Relaxed surfaces of PbAs2Te4 (C2/m)

Miller indices refer to the conventional cell with roughly a = 14.8 Å, b = 8.4 Å, c = 15.0 Å, beta = 108.5°. A slab's termination, or an adsorbate's site, needn't be the most stable one. Unless it was free, the lattice is the bulk crystal's, which may come from another functional.

A (001) slab (8 As, 4 Pb and 16 Te atoms), relaxed in r2SCAN+rVV10:
28
Lattice="8.281 0 0 -4.1405 7.557 0 0 0 28.1662" pbc="T T F"
As 0 6.079 7.409
Te 0 3.732 8.601
Te 4.141 3.705 8.636
Te -2.132 7.129 8.606
Te 2.132 7.129 8.606
As -2.216 4.84 10.152
As 2.216 4.84 10.152
Pb 4.141 1.03 10.49
Te 4.141 6.033 11.849
Te 2.003 2.629 12.217
Te 6.278 2.629 12.217
Te 0 6.032 12.359
As 4.141 3.723 13.419
Pb 2.129 0 14.083
Pb 6.152 0 14.083
As 0 3.834 14.747
Te 4.141 1.525 15.808
Te -2.137 4.928 15.949
Te 2.137 4.928 15.949
Te 0 1.524 16.317
Pb 0 6.527 17.676
As 1.925 2.717 18.014
As 6.356 2.717 18.014
Te 0 3.852 19.53
Te 2.009 0.428 19.561
Te 6.272 0.428 19.561
Te 4.141 3.825 19.565
As 4.141 1.478 20.757

A (001) slab (8 As, 4 Pb and 16 Te atoms), relaxed in r2SCAN+rVV10:
28
Lattice="8.281 0 0 -4.1405 7.557 0 0 0 28.6075" pbc="T T F"
Pb 2.079 0.063 7.533
As 0.04 3.712 7.912
Te 2.144 4.826 9.007
Te -2.115 4.901 8.983
Te 4.133 1.483 9.139
Te -0.077 1.37 9.202
Pb 0.111 6.411 10.75
As 2.242 2.531 10.876
As 6.313 2.65 11.403
Te 4.11 3.777 12.511
Te 1.997 0.249 12.631
Te 6.276 0.3 12.711
Te -0.011 3.825 12.761
As 4.016 1.337 14.072
As 0.125 1.61 14.536
Te 0.011 6.68 15.847
Te 6.146 2.647 15.896
Te 2.143 2.699 15.977
Te 4.171 6.727 16.097
As 6.108 0.297 17.204
As 1.899 0.417 17.732
Pb -0.111 4.094 17.858
Te 4.218 1.577 19.405
Te 0.007 1.464 19.469
Te 2.115 5.604 19.624
Te -2.144 5.679 19.601
As -0.04 6.792 20.695
Pb 2.061 2.885 21.074

A (201) slab (16 As, 8 Pb and 32 Te atoms), relaxed in r2SCAN+rVV10:
56
Lattice="8.281 0 0 -4.1405 18.6898 0 0 0 26.654" pbc="T T F"
Te 0 3.152 7.342
As 0 5.744 7.95
Te 0 9.331 8.111
Te 2.082 0.072 8.607
Te 6.199 0.072 8.607
Pb 0 12.213 8.996
As 1.904 2.635 9.416
As 6.377 2.635 9.416
Te 2.146 5.76 9.511
Te 6.135 5.76 9.511
Te 4.141 15.487 9.856
Te 0 15.57 9.851
Pb 2.033 8.855 10.317
Pb 6.248 8.855 10.317
As 0 18.534 10.438
As 4.141 18.1 10.605
Te -2.085 12.084 11.221
Te 2.085 12.084 11.221
Te 0 2.319 11.319
Te 4.141 2.424 11.289
As -1.967 15.24 11.701
As 1.967 15.24 11.701
Pb 0 5.598 11.814
Te -2.05 17.807 12.535
Te 2.05 17.807 12.535
Te 0 8.601 12.556
Te 4.141 8.078 12.899
As 0 11.994 12.908
As 4.141 10.627 13.746
Te 0 14.544 13.756
Te 2.091 4.815 14.119
Te 6.19 4.815 14.119
Te 4.141 14.02 14.098
Pb 4.141 17.024 14.84
As 2.174 7.381 14.953
As 6.107 7.381 14.953
Te 0 1.613 15.335
Te 4.141 1.508 15.365
Te -2.056 10.538 15.433
Te 2.056 10.538 15.433
As 0 4.521 16.049
As 4.141 4.087 16.216
Pb -2.107 13.767 16.337
Pb 2.107 13.767 16.337
Te 0 7.135 16.798
Te 4.141 7.052 16.804
Te -1.995 16.861 17.143
Te 1.995 16.861 17.143
As 1.904 1.296 17.238
As 6.377 1.296 17.238
Pb 4.141 10.409 17.658
Te 2.082 3.859 18.047
Te 6.199 3.859 18.047
Te 4.141 13.29 18.543
As 4.141 16.878 18.704
Te 0 0.78 19.312

A (111) slab (16 As, 8 Pb and 32 Te atoms), relaxed in r2SCAN+rVV10:
56
Lattice="8.6169 0 0 -0.0634 17.0618 0 0 0 23.8659" pbc="T T F"
Te 0.781 0.927 7.196
Te 0.71 5.32 7.263
Pb 2.874 15.795 7.326
Te 5.379 0.817 7.449
Pb 3.092 3.017 7.478
Te 0.777 13.434 7.456
Te 5.287 13.405 7.494
As 7.424 15.115 7.547
Te 5.369 9.423 7.646
As 7.246 3.657 7.718
Te 5.291 5.476 7.672
As 7.531 11.192 7.748
Te 0.838 9.393 7.829
As 7.411 7.653 7.971
As 5.297 0.411 10.019
Pb 0.917 0.971 10.153
As 5.128 13.387 10.159
Te 7.269 15.605 10.159
Te 7.246 3.185 10.337
Pb 1.038 5.176 10.256
Te 3.187 15.695 10.346
Te 3.164 11.528 10.375
Te 7.311 11.583 10.364
Te 3.293 3.055 10.493
As 5.232 5.644 10.48
Te 3.263 7.505 10.467
As 5.185 9.663 10.48
Te 7.278 7.494 10.642
Te 1.276 9.568 13.224
As 3.368 7.399 13.386
Te 5.291 9.556 13.399
As 3.321 11.418 13.386
Te 5.26 14.007 13.373
Te 5.366 1.367 13.52
Te 1.243 5.479 13.502
Te 5.389 5.533 13.491
Te 1.308 13.877 13.529
Pb 7.516 11.886 13.61
Te 1.285 1.456 13.707
As 3.426 3.675 13.707
Pb 7.636 16.091 13.713
As 3.257 16.651 13.847
As 1.143 9.409 15.895
Te 7.715 7.668 16.037
As 1.022 5.87 16.118
As 1.308 13.405 16.148
Te 3.185 7.639 16.22
Te 3.262 11.586 16.194
As 1.13 1.947 16.319
Te 7.777 3.628 16.41
Te 3.266 3.656 16.372
Pb 5.461 14.044 16.388
Te 3.174 16.245 16.417
Pb 5.68 1.267 16.54
Te 7.844 11.742 16.603
Te 7.773 16.135 16.67

A (101) slab (24 As, 12 Pb and 48 Te atoms), relaxed in r2SCAN+rVV10:
84
Lattice="8.281 0 0 0 24.2961 0 0 0 27.9962" pbc="T T F"
Te 0 18.127 7.088
Pb 0 21.228 7.223
Te 0 0.356 7.4
Te 4.141 0.426 7.407
Te 0 11.869 7.914
As 0 14.528 7.858
As 4.141 3.001 7.952
As 1.92 0.286 9.275
As 6.361 0.286 9.275
Pb 2.043 18.118 9.3
Pb 6.238 18.118 9.3
Te 2.148 14.938 9.358
Te 6.133 14.938 9.358
Te 2.076 21.542 9.418
Te 6.205 21.542 9.418
Te 2.009 3.056 9.539
Te 6.272 3.056 9.539
Te 2.077 9.165 9.866
Te 6.204 9.165 9.866
As 1.905 11.83 10.059
As 6.376 11.83 10.059
As 0 21.689 11.164
Te 0 0.151 11.372
Te 0 18.431 11.532
Pb 0 15.324 11.632
As 4.141 9.343 11.697
Te 4.141 24.141 11.658
Te 0 6.237 11.847
Te 4.141 6.276 11.843
Pb 4.141 2.922 11.877
Te 4.141 12.036 11.946
As 0 8.938 12.005
Te 0 11.995 11.978
Te 4.141 18.044 12.105
As 4.141 20.736 12.226
As 2.18 6.397 13.736
As 6.101 6.397 13.736
Te 1.984 21.056 13.775
Te 6.297 21.056 13.775
Te 2.097 9.089 13.931
Te 6.184 9.089 13.931
Pb 2.152 0 13.998
Pb 6.129 0 13.998
Te 2.097 15.207 14.065
Te 6.184 15.207 14.065
Te 1.984 3.24 14.221
Te 6.297 3.24 14.221
As 2.18 17.899 14.26
As 6.101 17.899 14.26
As 4.141 3.56 15.77
Te 4.141 6.252 15.891
Te 0 12.301 16.018
Te 4.141 12.26 16.05
As 0 15.358 15.991
Te 0 18.059 16.149
Pb 4.141 21.374 16.119
Te 4.141 18.02 16.153
Te 4.141 0.155 16.338
As 4.141 14.954 16.3
Pb 0 8.972 16.365
Te 0 5.866 16.464
Te 0 24.145 16.625
As 0 2.607 16.832
As 1.905 12.466 17.938
As 6.376 12.466 17.938
Te 2.077 15.131 18.13
Te 6.204 15.131 18.13
Te 2.009 21.24 18.457
Te 6.272 21.24 18.457
Te 2.076 2.754 18.578
Te 6.205 2.754 18.578
Te 2.148 9.359 18.638
Te 6.133 9.359 18.638
Pb 2.043 6.178 18.696
Pb 6.238 6.178 18.696
As 1.92 24.01 18.722
As 6.361 24.01 18.722
As 4.141 21.295 20.045
As 0 9.768 20.138
Te 0 12.427 20.083
Te 0 23.94 20.596
Te 4.141 23.87 20.59
Pb 0 3.068 20.773
Te 0 6.169 20.908

A (112) slab (24 As, 12 Pb and 48 Te atoms), relaxed in r2SCAN+rVV10 with the first 32 atoms held:
84
Lattice="8.6169 0 0 3.9157 21.9431 0 0 0 28.4389" pbc="T T F"
As 7.243 16.139 11.579
Pb 1.031 5.42 11.838
Pb 11.502 16.523 11.906
As 5.289 5.804 12.164
Te 9.22 18.536 12.346
Te 5.289 18.437 12.425
Te 7.312 7.681 12.526
Te 3.276 7.625 12.568
Pb 11.52 20.534 13.066
As 5.292 9.721 13.221
Te 7.334 11.641 13.443
As 7.195 21.009 13.549
Te 5.322 0.831 13.586
Te 3.219 11.538 13.609
Te 1.274 0.843 13.946
As 5.3 13.433 13.872
Te 7.279 15.56 14.493
As 3.254 2.97 14.566
Te 5.334 4.865 14.83
Te 3.231 15.572 14.853
As 5.274 17.337 14.89
Te 1.219 4.762 14.995
As 3.262 6.682 15.218
Pb 9.566 17.812 15.373
Te 9.859 8.722 15.913
Te 5.277 8.778 15.871
Te 7.18 19.909 16.014
Te 11.866 19.81 16.092
As 3.264 10.599 16.275
Pb 9.584 21.823 16.533
Pb 7.523 10.983 16.601
As 1.31 0.264 16.86
Pb 2.993 0.09 7.268
Te 0.889 2.17 7.628
Te 5.383 1.864 7.775
Te 7.488 12.712 7.885
As 9.669 11.276 7.964
Te 2.869 13.148 8.282
Pb 3.094 4.117 8.381
As 9.544 14.949 8.735
Te 11.259 17.061 8.784
As 7.295 4.748 8.855
Te 9.344 6.427 8.907
Te 7.216 17.048 9.018
Te 5.32 6.517 9.263
As 9.232 18.676 9.604
As 7.18 8.457 9.997
Te 11.368 21.136 10
Te 7.218 21.146 10.154
As 5.411 0.916 10.262
Te 5.185 10.288 10.281
Te 9.37 10.438 10.495
Pb 1.01 1.429 10.593
As 7.188 12.112 10.566
Te 7.237 3.534 11.231
Te 5.227 14.287 11.231
Te 9.26 14.306 11.315
Te 3.371 3.503 11.357
Te 7.91 2.097 17.124
Te 5.183 12.9 17.082
Te 3.326 2.116 17.208
Te 9.933 12.869 17.208
Pb 7.544 14.974 17.846
As 1.365 4.291 17.873
Te 7.801 5.965 17.944
Te 3.369 6.115 18.157
As 3.143 15.487 18.177
Te 5.252 17.2 18.284
As 9.99 7.946 18.442
Te 9.719 17.21 18.438
As 11.855 19.67 18.835
Te 3.233 9.886 19.176
Te 5.253 21.298 19.421
Te 7.826 9.976 19.532
As 9.875 11.655 19.584
As 7.627 1.454 19.703
Te 9.827 21.285 19.655
Pb 5.46 12.285 20.058
Te 5.684 3.255 20.157
As 7.502 5.127 20.475
Te 1.065 3.691 20.554
Te 3.17 14.538 20.664
Te 7.665 14.233 20.811
Pb 5.56 16.313 21.171

A (100) slab (16 As, 8 Pb and 32 Te atoms), relaxed in r2SCAN+rVV10:
56
Lattice="8.281 0 0 0 14.9175 0 0 0 28.8648" pbc="T T F"
Pb 0.022 1.335 7.453
Pb 6.218 12.457 7.544
Te 0.021 3.875 9.117
Te 6.2 7.612 9.103
Te 2.089 0.072 9.172
Te 6.21 0.082 9.185
Te 4.137 3.89 9.157
Te 2.131 7.522 9.224
Te 0.004 11.178 9.204
Te 4.103 11.149 9.257
As 8.164 6.609 10.645
As 6.356 9.883 10.629
As 6.218 3.07 10.73
As 0.098 14.059 10.744
As 2.153 2.739 10.813
As 4.053 6.195 10.85
As 2.189 9.46 11.094
As 4.14 13.106 11.102
Te 0.008 1.358 12.413
Te 4.157 1.37 12.398
Te 2.023 5.011 12.394
Te 6.3 5.132 12.411
Te 8.231 8.639 12.427
Te 6.277 12.296 12.517
Te 1.972 12.375 12.473
Te 4.098 8.442 12.602
Pb 4.118 3.797 14.32
Pb 2.08 0.053 14.358
Pb 4.163 11.121 14.544
Pb 6.201 14.865 14.506
Te 2.004 2.622 16.348
Te 4.183 6.475 16.263
Te 6.309 2.542 16.392
Te 0.05 6.278 16.438
Te 1.981 9.786 16.453
Te 6.258 9.907 16.471
Te 4.124 13.547 16.466
Te 8.273 13.559 16.452
As 4.141 1.812 17.762
As 6.092 5.457 17.771
As 4.228 8.723 18.015
As 8.183 0.858 18.12
As 2.063 11.848 18.134
As 6.128 12.179 18.052
As 1.925 5.035 18.236
As 0.117 8.309 18.22
Te 4.178 3.769 19.608
Te 6.15 7.395 19.64
Te 8.277 3.74 19.661
Te 4.144 11.028 19.708
Te 8.26 11.042 19.748
Te 2.071 14.835 19.68
Te 6.192 14.846 19.693
Te 2.081 7.306 19.762
Pb 2.063 2.46 21.321
Pb 8.259 13.583 21.412

A (20-1) slab (16 As, 8 Pb and 32 Te atoms), relaxed in r2SCAN+rVV10:
56
Lattice="8.281 0 0 4.1405 14.4904 0 0 0 29.5698" pbc="T T F"
As 4.141 0.425 7.659
Te 6.178 13.415 8.074
Te 10.384 13.415 8.074
Te 8.281 6.016 8.624
Te 4.141 6.026 8.683
Pb 8.281 11.367 9.139
As 1.893 4.441 9.697
As 6.388 4.441 9.697
Te 4.141 2 9.881
Te 6.158 9.132 10.332
Te 10.404 9.132 10.332
Pb 1.985 0.051 11.009
Pb 6.296 0.051 11.009
Te 8.281 2.527 10.95
As 4.141 7.121 11.158
As 8.281 7.558 11.187
Te 4.141 12.145 12.04
Te 8.281 12.313 12.021
Te 2.029 5.522 12.106
Te 6.252 5.522 12.106
Pb 4.141 3.157 12.946
As 6.216 10.199 12.852
As 10.346 10.199 12.852
Te 4.141 8.474 13.796
Te 8.281 8.537 13.772
Te 2.032 1.231 14.083
Te 6.249 1.231 14.083
As 4.141 13.104 14.554
As 8.281 14.34 15.016
Te 6.249 11.722 15.487
Te 10.313 11.722 15.487
Te 8.281 4.417 15.798
Te 4.141 4.479 15.774
Pb 4.141 9.796 16.623
As 2.065 2.754 16.718
As 6.216 2.754 16.718
Te 8.281 0.64 17.549
Te 4.141 0.808 17.53
Te 6.252 7.432 17.464
Te 10.31 7.432 17.464
As 8.281 5.396 18.383
As 4.141 5.833 18.412
Te 8.281 10.427 18.619
Pb 6.296 12.902 18.561
Pb 10.266 12.902 18.561
Te 2.123 3.822 19.238
Te 6.158 3.822 19.238
Te 4.141 10.953 19.688
As 6.388 8.512 19.873
As 10.174 8.512 19.873
Pb 8.281 1.587 20.431
Te 4.141 6.927 20.887
Te 8.281 6.937 20.946
Te 6.243 14.029 21.496
Te 10.319 14.029 21.496
As 4.141 12.529 21.91

A (110) slab (16 As, 8 Pb and 32 Te atoms), relaxed in r2SCAN+rVV10:
56
Lattice="8.6169 0 0 -4.0425 14.3594 0 0 0 30.2729" pbc="T T F"
Te 5.308 7.139 7.383
As 7.071 5.485 8.36
Te 0.787 2.878 8.614
Te 5.469 3.41 8.849
Te 3.101 9.892 9.151
Pb 3.042 0.894 9.665
As 7.35 1.634 9.708
As 4.959 8.177 9.822
Te -3.204 13.301 10.296
Te 1.405 13.198 10.715
Te 3.316 6.278 10.76
Te -1.32 6.35 10.854
Pb -1.089 11.337 11.277
Pb 0.976 4.103 11.43
As 5.258 4.489 11.642
As 3.302 10.861 11.657
Te 7.31 2.274 12.311
Te 3.381 2.297 12.358
Te 1.314 9.256 12.599
Te 5.315 9.371 12.668
Pb 1.012 0.143 13.145
As 1.32 13.969 13.239
As 3.358 7.346 13.399
Te -0.746 12.447 14.122
Te 5.346 5.54 14.266
Te 1.236 5.696 14.279
Te 3.34 12.55 14.273
As 1.347 10.327 15.095
As 3.227 4.033 15.178
Te 1.234 1.81 16
Te 3.339 8.664 15.994
Te -0.771 8.819 16.007
Te 5.321 1.913 16.151
As 1.216 7.014 16.874
As 3.255 0.391 17.034
Pb 3.563 14.216 17.128
Te -0.741 4.989 17.605
Te 3.26 5.103 17.674
Te 1.193 12.063 17.915
Te -2.735 12.085 17.962
As 1.272 3.499 18.616
As -0.684 9.871 18.631
Pb 3.598 10.256 18.843
Pb 5.664 3.022 18.996
Te 5.895 8.009 19.419
Te 1.258 8.082 19.513
Te 3.17 1.161 19.558
Te 7.778 1.059 19.977
As -0.385 6.182 20.451
As -2.775 12.725 20.565
Pb 1.533 13.465 20.608
Te 1.474 4.467 21.122
Te -0.894 10.95 21.424
Te 3.787 11.482 21.659
As -2.497 8.874 21.913
Te -0.734 7.221 22.89

A (20-3) slab (24 As, 12 Pb and 48 Te atoms), relaxed in r2SCAN+rVV10:
84
Lattice="8.281 0 0 4.1405 22.9673 0 0 0 28.4244" pbc="T T F"
Pb 1.876 0.263 7.353
Te 3.904 2.416 7.619
As 4.158 11.476 7.687
Te 10.308 13.039 7.917
Te 6.281 13.052 7.913
Pb 4.161 15.519 8.359
Te 8.189 2.109 8.528
Te 6.265 17.871 8.725
Te 10.364 17.899 8.729
As 1.838 3.961 8.837
As 6.201 4.684 8.989
Te 4.087 6.303 9.287
Te 8.239 6.33 9.296
As 4.182 19.41 9.395
As 8.369 20.316 10.041
Te 4.152 10.501 10.139
Te 8.28 10.5 10.139
Te 6.244 21.974 10.17
Te 10.443 21.985 10.187
Pb 4.254 1.308 10.448
As 6.298 12.39 10.561
As 10.278 12.357 10.558
Te 8.298 14.36 11.055
Te 4.159 14.632 11.244
Te 6.203 3.659 11.447
Te 2.006 3.51 11.474
Pb 6.283 16.96 11.681
Pb 10.346 16.979 11.691
As 3.988 5.388 11.792
As 8.277 5.787 12.042
Te 4.182 19.214 12.092
Te 2.102 7.477 12.568
Te 6.13 7.477 12.594
Te 8.317 19.418 12.562
Pb 8.265 9.784 13.118
As 10.364 21.622 13.149
As 6.32 21.614 13.306
Te 6.137 12.012 13.543
Te 8.317 0.415 13.612
Te 10.432 12.009 13.554
Te 4.204 0.456 13.664
As 8.29 13.619 13.698
As 4.131 14.488 14.726
Te 4.077 4.684 14.76
Te 8.245 4.724 14.812
Te 6.284 16.094 14.881
Te 10.27 16.097 14.87
As 6.102 6.492 15.118
As 2.058 6.484 15.276
Pb 4.157 18.322 15.307
Te 6.291 20.63 15.83
Te 4.105 8.688 15.862
Te 10.32 20.63 15.856
Te 8.24 8.893 16.332
As 4.144 22.32 16.382
As 8.433 22.718 16.632
Pb 2.075 11.127 16.733
Pb 6.138 11.147 16.743
Te 2.078 1.48 16.978
Te 6.275 1.63 16.951
Te 8.263 13.474 17.181
Te 4.124 13.746 17.369
As 6.123 15.716 17.863
As 10.425 15.749 17.867
Pb 4.027 3.832 17.976
Te 1.979 6.121 18.237
Te 6.178 6.132 18.254
Te 4.142 17.606 18.285
Te 8.269 17.606 18.286
As 4.052 7.791 18.384
As 8.239 8.696 19.03
Te 4.183 21.777 19.129
Te 8.335 21.804 19.138
As 2.08 0.455 19.435
As 6.443 1.178 19.588
Te 2.058 10.207 19.696
Te 6.156 10.236 19.699
Te 8.373 3.03 19.896
Pb 8.261 12.588 20.065
Te 6.141 15.054 20.512
Te 10.395 15.067 20.507
As 8.264 16.63 20.737
Te 4.377 2.723 20.806
Pb 6.405 4.876 21.072
